Relaxed structures from a DFT study of an adlayer of acac on Al/Sc-terminated Al3Sc(111)

They can include metastable forms and reference structures, such as a clean host or a free molecule. Learned potentials proposed many of the starting structures, and made any amorphous part.

A slab (Al84C25H35O10Sc28), relaxed in rev-vdW-DF2 with the first 56 atoms held:
182
Lattice="15.3199 0 0 -7.66 13.2674 0 0 0 27.5" pbc="T T F"
Sc 0 0 6
Al 7.66 0 6
Al 2.736 0.948 6
Al 10.396 0.948 6
Sc 5.471 1.895 6
Al 13.131 1.895 6
Al 0.547 2.843 6
Al 8.207 2.843 6
Al 3.283 3.791 6
Sc 10.943 3.791 6
Al -1.641 4.738 6
Al 6.019 4.738 6
Sc 1.094 5.686 6
Al 8.754 5.686 6
Al -3.83 6.634 6
Al 3.83 6.634 6
Al -1.094 7.581 6
Sc 6.566 7.581 6
Al 1.641 8.529 6
Al 9.301 8.529 6
Sc -3.283 9.477 6
Al 4.377 9.477 6
Al -0.547 10.424 6
Al 7.113 10.424 6
Al -5.471 11.372 6
Sc 2.189 11.372 6
Al -2.736 12.32 6
Al 4.924 12.32 6
Al 6.019 0.316 8.364
Al 13.678 0.316 8.364
Al 1.094 1.264 8.364
Sc 8.754 1.264 8.364
Al 3.83 2.211 8.364
Al 11.49 2.211 8.364
Sc -1.094 3.159 8.364
Al 6.566 3.159 8.364
Al 1.641 4.107 8.364
Al 9.301 4.107 8.364
Sc 4.377 5.054 8.364
Al 12.037 5.054 8.364
Al -0.547 6.002 8.364
Al 7.113 6.002 8.364
Al 2.189 6.95 8.364
Sc 9.848 6.95 8.364
Al -2.736 7.897 8.364
Al 4.924 7.897 8.364
Sc 0 8.845 8.364
Al 7.66 8.845 8.364
Al -4.924 9.793 8.364
Al 2.736 9.793 8.364
Al -2.189 10.74 8.364
Sc 5.471 10.74 8.364
Al 0.547 11.688 8.364
Al 8.207 11.688 8.364
Sc -4.377 12.636 8.364
Al 3.283 12.636 8.364
Sc 8.768 10.085 10.628
Al 4.393 0.651 10.716
Al 7.103 1.597 10.717
Al 12.585 3.481 10.743
Al -0.012 4.425 10.731
Sc 7.662 4.42 10.657
Al 2.719 5.356 10.708
Sc 3.323 8.195 10.733
Al -3.807 11.039 10.735
Al 3.832 11.063 10.698
Al 1.662 12.958 10.736
Sc 12.072 0.661 10.767
Al -0.51 1.577 10.791
Al 9.827 2.494 10.778
Al 4.902 3.528 10.765
Al 10.377 5.361 10.777
Al 5.483 6.319 10.837
Sc -2.183 6.368 10.806
Al 8.2 7.246 10.81
Al 0.558 7.283 10.757
Al -4.382 8.194 10.777
Al 6.042 9.136 10.759
Al -1.622 9.168 10.813
Al 1.116 10.099 10.756
Sc -1.031 12.023 10.753
Al 6.556 11.976 10.833
Al -6.012 12.939 10.822
Sc 2.225 2.517 10.867
Al -1.724 4.673 12.947
Al -2.767 12.283 12.923
Al 1.71 8.532 13.037
Al 9.334 8.506 13.046
Al 7.151 10.339 13.026
Al -5.484 11.293 13.043
Al 10.339 0.901 13.077
Sc 5.381 1.9 13.09
Al 0.466 2.95 13.068
Al 8.076 2.868 13.08
Al 6.029 4.712 13.059
Sc 1.048 5.729 13.124
Al 4.41 9.657 13.051
Sc 2.169 11.378 13.127
Al 4.88 12.296 13.109
Sc 10.864 3.69 13.159
Al 8.743 5.644 13.182
Al 3.755 6.561 13.194
Sc -3.298 9.439 13.161
Al -0.505 10.419 13.195
Al 7.71 0.205 13.272
Al 13.25 2.01 13.259
Sc 7.664 13.233 13.314
Al 2.794 0.689 13.41
Al 11.343 6.517 13.405
Al -0.961 7.712 13.358
Al 3.266 3.935 13.454
Sc 6.538 7.571 13.455
O -2.145 11.017 14.267
O 10.726 2.029 14.485
O 0.591 11.038 14.535
O 4.021 1.433 14.596
O -0.206 6.482 14.641
O -2.24 8.275 14.577
O 6.017 12.772 14.586
O 1.427 0.728 14.747
O 4.728 7.297 14.692
C 12.113 1.979 15.049
C 0.265 12.369 15.093
C 3.636 2.733 15.186
C -3.077 7.229 15.193
H 12 4.153 15.357
O 7.298 7.871 15.367
C -2.104 11.642 15.533
H 2.389 12.717 15.481
H 5.722 3.285 15.57
H -4.711 8.616 15.648
C -0.906 6.016 15.736
C 1.445 1.598 15.816
H -4.234 11.817 15.758
C 5.315 12.955 15.754
C 12.234 0.792 15.948
C 12.197 3.221 15.921
C -0.995 12.324 15.865
C 2.4 2.542 15.979
C -2.204 6.31 15.955
C 4.493 7.394 15.995
H 2.392 7.833 16.006
C 1.417 12.767 16
C 4.764 3.181 16.109
H 0.366 4.326 16.076
H 2.789 6.113 16.074
C -4.076 7.865 16.15
H 5.057 10.885 16.233
H 8.964 0.54 16.344
H -0.648 1.52 16.297
H 13.203 3.337 16.348
C -3.345 11.527 16.346
C 3.099 7.106 16.444
H 4.536 4.167 16.548
H 10.57 7.085 16.539
C -0.079 5.165 16.641
C 6.836 8.009 16.552
H 11.457 3.167 16.743
H -3.502 10.492 16.687
C 5.435 11.809 16.704
C 0.331 1.382 16.782
H 2.29 3.194 16.85
H -2.653 5.853 16.841
H -1.02 12.884 16.804
H 11.678 0.848 16.895
H 4.902 2.452 16.929
C 5.484 7.768 16.888
H 6.495 11.628 16.95
H 1.469 12.096 16.879
H -3.562 8.34 17.007
H 0.751 5.748 17.071
H 0.355 0.347 17.164
H -3.279 12.181 17.226
H 8.344 9.345 17.261
H -0.679 4.764 17.469
H 3.017 7.134 17.537
H 0.404 2.07 17.634
C 7.813 8.444 17.608
H 4.875 11.997 17.63
H 8.577 7.663 17.751
H 5.194 7.869 17.934
H 7.328 8.649 18.57

A slab (Al84C25H35O10Sc28), relaxed in rev-vdW-DF2 with the first 56 atoms held:
182
Lattice="15.3199 0 0 -7.66 13.2674 0 0 0 27.5" pbc="T T F"
Sc 0 0 6
Al 7.66 0 6
Al 2.736 0.948 6
Al 10.396 0.948 6
Sc 5.471 1.895 6
Al 13.131 1.895 6
Al 0.547 2.843 6
Al 8.207 2.843 6
Al 3.283 3.791 6
Sc 10.943 3.791 6
Al -1.641 4.738 6
Al 6.019 4.738 6
Sc 1.094 5.686 6
Al 8.754 5.686 6
Al -3.83 6.634 6
Al 3.83 6.634 6
Al -1.094 7.581 6
Sc 6.566 7.581 6
Al 1.641 8.529 6
Al 9.301 8.529 6
Sc -3.283 9.477 6
Al 4.377 9.477 6
Al -0.547 10.424 6
Al 7.113 10.424 6
Al -5.471 11.372 6
Sc 2.189 11.372 6
Al -2.736 12.32 6
Al 4.924 12.32 6
Al 6.019 0.316 8.364
Al 13.678 0.316 8.364
Al 1.094 1.264 8.364
Sc 8.754 1.264 8.364
Al 3.83 2.211 8.364
Al 11.49 2.211 8.364
Sc -1.094 3.159 8.364
Al 6.566 3.159 8.364
Al 1.641 4.107 8.364
Al 9.301 4.107 8.364
Sc 4.377 5.054 8.364
Al 12.037 5.054 8.364
Al -0.547 6.002 8.364
Al 7.113 6.002 8.364
Al 2.189 6.95 8.364
Sc 9.848 6.95 8.364
Al -2.736 7.897 8.364
Al 4.924 7.897 8.364
Sc 0 8.845 8.364
Al 7.66 8.845 8.364
Al -4.924 9.793 8.364
Al 2.736 9.793 8.364
Al -2.189 10.74 8.364
Sc 5.471 10.74 8.364
Al 0.547 11.688 8.364
Al 8.207 11.688 8.364
Sc -4.377 12.636 8.364
Al 3.283 12.636 8.364
Sc 8.777 10.091 10.622
Al 4.395 0.658 10.716
Al 7.103 1.611 10.725
Al 12.594 3.476 10.747
Al -0.004 4.435 10.726
Sc 7.66 4.434 10.669
Al 2.736 5.369 10.713
Sc 3.325 8.22 10.728
Al 1.118 10.115 10.739
Al -3.807 11.04 10.735
Al 3.823 11.078 10.686
Al 1.656 12.973 10.735
Sc 12.072 0.644 10.788
Al -0.513 1.573 10.793
Al 9.826 2.49 10.785
Al 4.895 3.541 10.757
Al 10.39 5.351 10.762
Al 5.497 6.328 10.77
Sc -2.183 6.372 10.806
Al 0.555 7.295 10.759
Al 8.207 7.266 10.812
Al -4.392 8.187 10.796
Al -1.626 9.175 10.814
Al 6.031 9.152 10.818
Sc -1.031 12.03 10.752
Al 6.571 11.982 10.835
Al -6.012 12.944 10.814
Sc 2.219 2.512 10.859
Al -1.711 4.679 12.949
Al -2.757 12.293 12.921
Al 5.992 4.749 13.039
Al 3.762 6.487 13.031
Al 1.702 8.564 13.014
Al 7.188 10.351 13.032
Al -5.478 11.309 13.033
Al 10.349 0.898 13.09
Sc 5.372 1.926 13.095
Al 8.072 2.894 13.099
Al 0.456 2.966 13.063
Al 8.803 5.63 13.127
Sc 1.05 5.736 13.117
Al 9.295 8.511 13.099
Sc 2.177 11.38 13.102
Sc 10.883 3.684 13.16
Sc -3.307 9.448 13.164
Al 4.353 9.57 13.207
Al -0.501 10.432 13.201
Al 4.909 12.226 13.152
Al 7.71 0.234 13.283
Al 13.246 2.008 13.257
Al -0.968 7.733 13.344
Sc -7.648 13.248 13.316
Al 2.801 0.699 13.409
Al 3.237 3.906 13.425
Al 11.372 6.516 13.415
Sc 6.532 7.573 13.44
O -2.14 11.023 14.265
O 10.706 2.037 14.5
O 0.6 11.082 14.524
O 4.041 1.413 14.612
O -0.172 6.554 14.628
O -2.247 8.285 14.575
O 6.035 12.844 14.603
O 1.431 0.776 14.744
O 4.91 8.443 14.686
C 12.097 2.02 15.049
C 0.257 12.403 15.1
C 3.68 2.731 15.165
C -3.052 7.222 15.209
H 11.957 4.205 15.327
O 7.131 7.02 15.342
H 5.777 3.253 15.537
C -2.105 11.64 15.536
H 2.375 12.764 15.499
C -0.837 6.082 15.739
H -4.714 8.571 15.682
C 1.463 1.659 15.801
H -4.235 11.796 15.76
C 5.358 13.034 15.782
C 12.177 3.28 15.899
C -1.003 12.333 15.871
C 12.251 0.853 15.969
C 2.437 2.586 15.955
C -2.143 6.335 15.972
H 2.462 8.315 15.993
C 4.601 8.338 15.975
H 3.153 9.936 16.014
C 1.401 12.804 16.016
C 4.812 3.2 16.073
H 0.445 4.405 16.075
C -4.055 7.838 16.177
H -0.633 1.624 16.273
H 13.189 3.421 16.305
H 5.304 10.96 16.31
C -3.345 11.507 16.347
H 8.939 0.573 16.366
C 3.293 8.915 16.409
H 4.601 4.212 16.455
C 6.651 7.036 16.53
C 0.044 5.272 16.629
H 10.616 7.043 16.581
H 11.451 3.23 16.734
H -3.494 10.469 16.679
C 0.342 1.489 16.767
H 2.337 3.26 16.809
C 5.562 11.929 16.766
H -1.036 12.885 16.815
H 11.713 0.919 16.925
H 4.93 2.509 16.929
H -2.563 5.88 16.872
C 5.425 7.657 16.861
H 1.451 12.129 16.893
H 0.911 5.872 16.958
H -3.54 8.328 17.025
H 6.626 11.862 17.047
H 0.352 0.468 17.183
H 7.708 5.325 17.247
H -3.285 12.155 17.232
H -0.495 4.915 17.517
H 3.207 8.929 17.503
H 0.422 2.203 17.596
C 7.467 6.346 17.585
H 8.426 6.875 17.713
H 4.959 12.08 17.671
H 5.096 7.606 17.898
H 6.954 6.302 18.554

A slab (Al84C25H35O10Sc28), relaxed in rev-vdW-DF2 with the first 56 atoms held:
182
Lattice="15.3199 0 0 -7.66 13.2674 0 0 0 27.5" pbc="T T F"
Sc 0 0 6
Al 7.66 0 6
Al 2.736 0.948 6
Al 10.396 0.948 6
Sc 5.471 1.895 6
Al 13.131 1.895 6
Al 0.547 2.843 6
Al 8.207 2.843 6
Al 3.283 3.791 6
Sc 10.943 3.791 6
Al -1.641 4.738 6
Al 6.019 4.738 6
Sc 1.094 5.686 6
Al 8.754 5.686 6
Al -3.83 6.634 6
Al 3.83 6.634 6
Al -1.094 7.581 6
Sc 6.566 7.581 6
Al 1.641 8.529 6
Al 9.301 8.529 6
Sc -3.283 9.477 6
Al 4.377 9.477 6
Al -0.547 10.424 6
Al 7.113 10.424 6
Al -5.471 11.372 6
Sc 2.189 11.372 6
Al -2.736 12.32 6
Al 4.924 12.32 6
Al 6.019 0.316 8.364
Al 13.678 0.316 8.364
Al 1.094 1.264 8.364
Sc 8.754 1.264 8.364
Al 3.83 2.211 8.364
Al 11.49 2.211 8.364
Sc -1.094 3.159 8.364
Al 6.566 3.159 8.364
Al 1.641 4.107 8.364
Al 9.301 4.107 8.364
Sc 4.377 5.054 8.364
Al 12.037 5.054 8.364
Al -0.547 6.002 8.364
Al 7.113 6.002 8.364
Al 2.189 6.95 8.364
Sc 9.848 6.95 8.364
Al -2.736 7.897 8.364
Al 4.924 7.897 8.364
Sc 0 8.845 8.364
Al 7.66 8.845 8.364
Al -4.924 9.793 8.364
Al 2.736 9.793 8.364
Al -2.189 10.74 8.364
Sc 5.471 10.74 8.364
Al 0.547 11.688 8.364
Al 8.207 11.688 8.364
Sc -4.377 12.636 8.364
Al 3.283 12.636 8.364
Sc 8.768 10.086 10.629
Al 4.394 0.652 10.717
Al 7.103 1.598 10.717
Al 12.586 3.482 10.744
Al -0.011 4.426 10.73
Sc 7.663 4.421 10.657
Al 2.72 5.358 10.709
Sc 3.324 8.196 10.733
Al -3.806 11.041 10.735
Al 3.833 11.065 10.698
Al 1.662 12.959 10.736
Sc 12.072 0.663 10.767
Al -0.509 1.578 10.791
Al 9.827 2.496 10.778
Al 4.902 3.53 10.766
Al 10.378 5.362 10.777
Al 5.483 6.32 10.835
Sc -2.182 6.369 10.806
Al 8.201 7.247 10.809
Al 0.559 7.284 10.757
Al -4.38 8.195 10.776
Al 6.042 9.138 10.758
Al -1.622 9.169 10.813
Al 1.117 10.1 10.755
Sc -1.031 12.024 10.753
Al 6.557 11.978 10.832
Al -6.011 12.94 10.822
Sc 2.225 2.518 10.868
Al -1.722 4.676 12.947
Al -2.766 12.285 12.924
Al 1.712 8.535 13.037
Al 9.337 8.507 13.043
Al 7.15 10.345 13.023
Al -5.484 11.295 13.044
Al 10.339 0.902 13.076
Sc 5.38 1.903 13.091
Al 8.076 2.87 13.079
Al 0.466 2.953 13.069
Al 6.03 4.716 13.059
Sc 1.051 5.732 13.124
Al 4.411 9.66 13.05
Sc 2.17 11.38 13.127
Al 4.881 12.298 13.11
Sc 10.865 3.691 13.159
Al 8.744 5.646 13.182
Al 3.757 6.565 13.198
Sc -3.297 9.441 13.16
Al -0.504 10.421 13.195
Al 7.71 0.208 13.272
Al 13.25 2.013 13.257
Sc 7.665 13.237 13.316
Al 2.795 0.688 13.415
Al 11.344 6.519 13.404
Sc 6.541 7.575 13.447
Al -0.959 7.715 13.356
Al 3.269 3.938 13.452
O -2.143 11.019 14.267
O 10.722 2.03 14.485
O 0.592 11.041 14.534
O 4.024 1.432 14.6
O -0.204 6.486 14.641
O -2.238 8.277 14.575
O 6.017 12.782 14.587
O 1.428 0.733 14.75
O 4.736 7.308 14.692
C 12.11 1.987 15.047
C 0.267 12.372 15.093
C 3.641 2.736 15.183
C -3.075 7.232 15.193
H 11.99 4.163 15.35
O 7.307 7.895 15.354
C -2.102 11.643 15.534
H 2.39 12.722 15.479
H 5.728 3.282 15.57
H -4.707 8.621 15.645
C -0.903 6.023 15.737
C 1.445 1.61 15.813
H -4.233 11.805 15.758
C 5.316 12.967 15.755
C 12.236 0.803 15.949
C 12.19 3.232 15.916
C -0.993 12.326 15.865
C 2.402 2.553 15.973
C -2.202 6.315 15.955
C 4.502 7.428 15.994
H 2.405 7.879 16.007
C 1.418 12.771 15.999
C 4.768 3.186 16.106
H 0.372 4.337 16.08
H 2.791 6.157 16.09
C -4.075 7.87 16.148
H 5.067 10.897 16.24
H 8.965 0.543 16.343
H -0.651 1.546 16.284
H 13.195 3.354 16.342
C -3.342 11.526 16.349
C 3.109 7.151 16.449
H 4.543 4.175 16.538
H 10.568 7.091 16.535
C 6.846 8.055 16.536
C -0.074 5.176 16.643
H 11.45 3.178 16.738
H -3.491 10.494 16.701
C 5.442 11.824 16.709
C 0.325 1.407 16.775
H 2.291 3.211 16.839
H -2.65 5.86 16.843
H -1.018 12.886 16.805
H 11.681 0.86 16.896
H 4.902 2.462 16.932
C 5.495 7.818 16.878
H 1.472 12.099 16.878
H -3.561 8.343 17.006
H 6.502 11.648 16.955
H 0.755 5.762 17.071
H 0.342 0.376 17.165
H 8.36 9.403 17.209
H -3.28 12.19 17.221
H -0.673 4.775 17.472
H 3.03 7.191 17.543
H 0.397 2.102 17.622
C 7.824 8.514 17.581
H 4.881 12.012 17.634
H 8.584 7.734 17.749
H 5.207 7.939 17.922
H 7.338 8.75 18.536

A slab (Al84C30H42O12Sc28), relaxed in rev-vdW-DF2 with the first 56 atoms held:
196
Lattice="15.3199 0 0 -7.66 13.2674 0 0 0 27.5" pbc="T T F"
Sc 0 0 6
Al 7.66 0 6
Al 2.736 0.948 6
Al 10.396 0.948 6
Sc 5.471 1.895 6
Al 13.131 1.895 6
Al 0.547 2.843 6
Al 8.207 2.843 6
Al 3.283 3.791 6
Sc 10.943 3.791 6
Al -1.641 4.738 6
Al 6.019 4.738 6
Sc 1.094 5.686 6
Al 8.754 5.686 6
Al -3.83 6.634 6
Al 3.83 6.634 6
Al -1.094 7.581 6
Sc 6.566 7.581 6
Al 1.641 8.529 6
Al 9.301 8.529 6
Sc -3.283 9.477 6
Al 4.377 9.477 6
Al -0.547 10.424 6
Al 7.113 10.424 6
Al -5.471 11.372 6
Sc 2.189 11.372 6
Al -2.736 12.32 6
Al 4.924 12.32 6
Al 6.019 0.316 8.364
Al 13.678 0.316 8.364
Al 1.094 1.264 8.364
Sc 8.754 1.264 8.364
Al 3.83 2.211 8.364
Al 11.49 2.211 8.364
Sc -1.094 3.159 8.364
Al 6.566 3.159 8.364
Al 1.641 4.107 8.364
Al 9.301 4.107 8.364
Sc 4.377 5.054 8.364
Al 12.037 5.054 8.364
Al -0.547 6.002 8.364
Al 7.113 6.002 8.364
Al 2.189 6.95 8.364
Sc 9.848 6.95 8.364
Al -2.736 7.897 8.364
Al 4.924 7.897 8.364
Sc 0 8.845 8.364
Al 7.66 8.845 8.364
Al -4.924 9.793 8.364
Al 2.736 9.793 8.364
Al -2.189 10.74 8.364
Sc 5.471 10.74 8.364
Al 0.547 11.688 8.364
Al 8.207 11.688 8.364
Sc -4.377 12.636 8.364
Al 3.283 12.636 8.364
Al 4.387 0.673 10.725
Al -0.545 1.638 10.73
Al 12.555 3.487 10.736
Sc 7.689 4.421 10.695
Al 2.725 5.374 10.712
Al 8.178 7.27 10.701
Sc 3.319 8.178 10.701
Al 6.015 9.173 10.748
Sc 8.735 10.083 10.691
Al 3.787 11.089 10.731
Al 6.556 12.003 10.731
Al -6.02 12.955 10.71
Sc 12.062 0.603 10.817
Al 7.088 1.578 10.754
Sc 2.206 2.546 10.783
Al 9.867 2.528 10.768
Al 4.925 3.498 10.819
Al -0.009 4.398 10.76
Sc -2.159 6.335 10.79
Al 5.471 6.292 10.788
Al 0.566 7.294 10.779
Al -4.339 8.214 10.753
Al -1.63 9.16 10.795
Al 1.143 10.132 10.78
Al -3.858 11.112 10.792
Sc -1.094 12.003 10.796
Al 1.624 12.976 10.819
Al 10.394 5.371 10.857
Al 4.348 9.657 12.91
Sc 15.287 0.042 13.048
Al 10.32 1.043 13.044
Al 13.186 2.008 13.019
Al 8.146 2.717 12.991
Al -1.697 4.624 13.016
Al 6.068 4.762 13.043
Al 9.379 8.465 12.962
Al 1.73 8.591 13.024
Al 2.669 0.808 13.086
Sc 1.079 5.707 13.135
Al 8.674 5.784 13.13
Al -0.449 10.335 13.101
Al 7.088 10.464 13.09
Al -5.65 11.401 13.073
Al -2.818 12.414 13.061
Al 0.544 2.881 13.225
Al 11.428 6.628 13.196
Sc 6.489 7.634 13.191
Sc -3.295 9.55 13.156
Al 7.673 0 13.297
Al 3.216 3.872 13.305
Al 3.804 6.538 13.254
Al -0.983 7.66 13.276
Sc 2.26 11.504 13.345
Sc 5.411 1.918 13.366
Al 5.007 12.286 13.419
Sc 10.842 3.774 13.501
O -2.254 8.27 14.484
O -3.152 11.201 14.48
O -0.202 6.529 14.647
O 7.104 9.129 14.584
O 9.354 4.901 14.71
O 4.933 7.326 14.669
O 0.649 12.136 14.663
O 6.304 13.087 14.714
O 4.034 2.877 14.773
O 3.767 12.134 14.913
C -3.128 7.24 15.082
C -0.247 10.971 15.064
O 6.362 1.491 15.169
O 11.364 3.226 15.435
H -4.735 8.65 15.539
H 1.541 9.745 15.485
C -0.996 5.948 15.618
C -2.645 11.527 15.714
C -2.308 6.239 15.787
C 4.679 7.929 15.837
C 6.73 9.386 15.848
H 0.178 4.182 15.896
H 2.594 7.4 15.913
H -0.014 9.015 15.935
C 0.543 9.966 15.906
C 9.101 5.001 16.006
H 6.995 5.412 16.028
H 8.019 6.855 15.981
H 7.952 11.133 15.983
C -1.328 11.475 15.955
C 6.258 13.25 16.023
C 4.057 3.008 16.094
C -4.067 7.936 16.057
H -0.128 1.672 16.196
H 2.583 4.553 16.154
C 3.955 12.345 16.212
H 0.717 0.13 16.348
H -4.22 12.863 16.268
C 6.237 1.84 16.401
C 7.937 5.843 16.415
C 5.57 8.851 16.4
C -0.255 5.001 16.5
C -0.218 0.653 16.625
H 1.989 2.954 16.602
C 10.971 3.483 16.631
H -2.825 5.681 16.572
H 10.616 7.198 16.569
C 3.472 7.455 16.581
C 7.666 10.265 16.604
C 2.852 3.636 16.703
C -3.689 11.986 16.68
H 1.875 12.379 16.688
C 5.134 12.864 16.742
H -3.486 8.49 16.819
H 8.607 9.723 16.817
H -4.444 11.195 16.832
C 5.114 2.553 16.871
C 9.886 4.331 16.937
H 0.672 10.309 16.948
H 8.251 2.118 17.033
H 0.579 5.521 17.002
H 3.641 6.434 16.971
H -1.014 11.778 16.964
C 2.819 12.005 17.113
H 7.674 0.451 17.166
H 2.719 10.911 17.203
C 7.378 1.5 17.312
H -0.914 4.572 17.267
H 3.237 8.114 17.427
H 5.328 9.186 17.411
H 12.794 2.813 17.537
H 7.87 5.926 17.508
H 7.233 10.611 17.552
H -3.246 12.254 17.648
H -0.291 0.72 17.719
C 11.714 2.798 17.744
H 11.416 1.737 17.777
H 3.001 3.865 17.766
H 5.164 13.003 17.823
H 5.051 2.747 17.943
H 9.633 4.47 17.989
H 2.971 12.42 18.118
H 7.141 1.682 18.369
H 11.512 3.253 18.723

A slab (Al84C30H42O12Sc28), relaxed in rev-vdW-DF2 with the first 56 atoms held:
196
Lattice="15.3199 0 0 -7.66 13.2674 0 0 0 27.5" pbc="T T F"
Sc 0 0 6
Al 7.66 0 6
Al 2.736 0.948 6
Al 10.396 0.948 6
Sc 5.471 1.895 6
Al 13.131 1.895 6
Al 0.547 2.843 6
Al 8.207 2.843 6
Al 3.283 3.791 6
Sc 10.943 3.791 6
Al -1.641 4.738 6
Al 6.019 4.738 6
Sc 1.094 5.686 6
Al 8.754 5.686 6
Al -3.83 6.634 6
Al 3.83 6.634 6
Al -1.094 7.581 6
Sc 6.566 7.581 6
Al 1.641 8.529 6
Al 9.301 8.529 6
Sc -3.283 9.477 6
Al 4.377 9.477 6
Al -0.547 10.424 6
Al 7.113 10.424 6
Al -5.471 11.372 6
Sc 2.189 11.372 6
Al -2.736 12.32 6
Al 4.924 12.32 6
Al 6.019 0.316 8.364
Al 13.678 0.316 8.364
Al 1.094 1.264 8.364
Sc 8.754 1.264 8.364
Al 3.83 2.211 8.364
Al 11.49 2.211 8.364
Sc -1.094 3.159 8.364
Al 6.566 3.159 8.364
Al 1.641 4.107 8.364
Al 9.301 4.107 8.364
Sc 4.377 5.054 8.364
Al 12.037 5.054 8.364
Al -0.547 6.002 8.364
Al 7.113 6.002 8.364
Al 2.189 6.95 8.364
Sc 9.848 6.95 8.364
Al -2.736 7.897 8.364
Al 4.924 7.897 8.364
Sc 0 8.845 8.364
Al 7.66 8.845 8.364
Al -4.924 9.793 8.364
Al 2.736 9.793 8.364
Al -2.189 10.74 8.364
Sc 5.471 10.74 8.364
Al 0.547 11.688 8.364
Al 8.207 11.688 8.364
Sc -4.377 12.636 8.364
Al 3.283 12.636 8.364
Al 4.379 0.648 10.713
Al -0.524 1.586 10.729
Al 7.069 1.586 10.694
Al 9.861 2.519 10.691
Al 12.63 3.459 10.737
Al 0.002 4.402 10.735
Sc 7.649 4.441 10.738
Al 10.422 5.341 10.706
Al 2.72 5.358 10.718
Al 0.561 7.274 10.739
Al -4.357 8.168 10.739
Sc 3.314 8.204 10.688
Al 1.114 10.109 10.742
Sc 8.715 10.073 10.722
Al -3.841 11.014 10.745
Al 3.788 11.115 10.717
Sc -1.097 11.959 10.697
Al 6.563 12.031 10.732
Al 4.91 3.493 10.803
Sc -2.127 6.305 10.826
Al 8.2 7.245 10.804
Al -1.642 9.129 10.779
Al 6.004 9.192 10.811
Al -5.981 12.915 10.78
Al 1.647 12.959 10.764
Sc 12.027 0.649 10.875
Sc 2.224 2.5 10.86
Al 5.459 6.312 10.856
Al 7.584 0.078 12.889
Al 8.151 2.776 12.887
Al 4.308 9.702 12.942
Al 0.488 2.967 13.013
Al 11.412 6.484 13.019
Al 9.42 8.424 13.026
Al 1.693 8.542 12.963
Al -2.807 12.302 12.981
Sc 0.105 0.028 13.112
Al 13.288 1.951 13.106
Sc 10.921 3.675 13.075
Sc 1.018 5.757 13.091
Sc -3.279 9.41 13.142
Al -0.54 10.427 13.118
Al -5.468 11.242 13.067
Sc 5.4 1.849 13.15
Al 5.962 4.738 13.226
Al 8.877 5.667 13.205
Al 3.725 6.598 13.181
Sc 6.525 7.639 13.234
Al 7.106 10.548 13.195
Sc 2.115 11.404 13.231
Al -0.987 7.737 13.332
Al 2.828 0.741 13.406
Al 10.151 0.982 13.354
Al 3.226 3.963 13.513
Al -1.739 4.633 13.461
Al 5.081 12.356 13.503
O 6.805 3.062 14.278
O -2.102 11.067 14.314
O 6.681 5.832 14.541
O 4.713 7.62 14.492
O -0.16 6.653 14.595
O -2.309 8.258 14.639
O 7.014 9.215 14.638
O 2.638 12.907 14.618
O 1.443 0.549 14.689
O 3.945 1.611 14.65
O 10.665 2.298 14.657
O 0.595 10.793 14.662
C 8.022 5.549 15.113
C -1.042 5.64 15.215
C 3.971 12.788 15.248
C 3.369 2.813 15.3
C 7.473 3.11 15.516
H 0.663 4.356 15.593
H 8.536 7.632 15.565
H 8.102 1.063 15.743
C 11.45 2.008 15.748
C -2.651 7.529 15.749
H 3.778 10.677 15.738
C -2.124 11.232 15.683
C 1.293 1.398 15.765
C 4.667 7.807 15.818
H 5.217 3.868 15.916
C 8.053 4.271 15.86
C 6.63 9.369 15.912
C 0.23 10.466 15.905
H -4.268 11.265 15.912
C 11.938 0.771 15.982
H 14.52 1.046 16.01
C 2.13 2.425 16.012
H 11.977 4.055 16.044
C -2.11 6.316 15.992
H 2.626 7.189 16.024
H -3.499 12.857 15.993
C -0.175 4.812 16.142
C 8.436 6.659 16.065
H -4.508 8.553 16.065
H 7.415 11.33 16.188
C 3.923 11.644 16.244
C 7.508 1.828 16.276
C 4.345 3.356 16.337
H 0.927 8.527 16.334
C -3.367 11.794 16.274
H 6.496 1.413 16.407
C -1.027 10.834 16.411
H 3.819 5.993 16.53
H 9.424 6.409 16.481
C 3.596 7.073 16.54
C 5.571 8.649 16.464
H 2.188 9.767 16.495
C 0.121 1.052 16.62
C 11.661 3.182 16.641
H -0.751 3.987 16.589
C -3.631 8.212 16.646
C 1.127 9.565 16.673
H 8.511 10.038 16.683
C 7.447 10.343 16.686
H 8.609 4.271 16.802
H 4.874 11.582 16.793
H 12.559 0.662 16.874
H 1.884 3.027 16.889
H -2.448 5.808 16.898
H 7.716 6.756 16.9
H 4.692 2.542 17
H 3.818 4.082 16.974
H 0.24 5.44 16.956
H 3.107 11.803 16.975
H 0.238 0.044 17.053
H 10.719 3.462 17.142
H -3.176 9.102 17.107
H 7.958 1.985 17.267
H -0.002 1.771 17.44
H 12.418 2.974 17.41
H -3.973 7.539 17.444
H -3.325 11.735 17.371
H 5.406 8.786 17.534
H -1.151 10.767 17.494
H 3.503 7.406 17.582
H 7.101 10.446 17.722
H 0.914 9.608 17.751
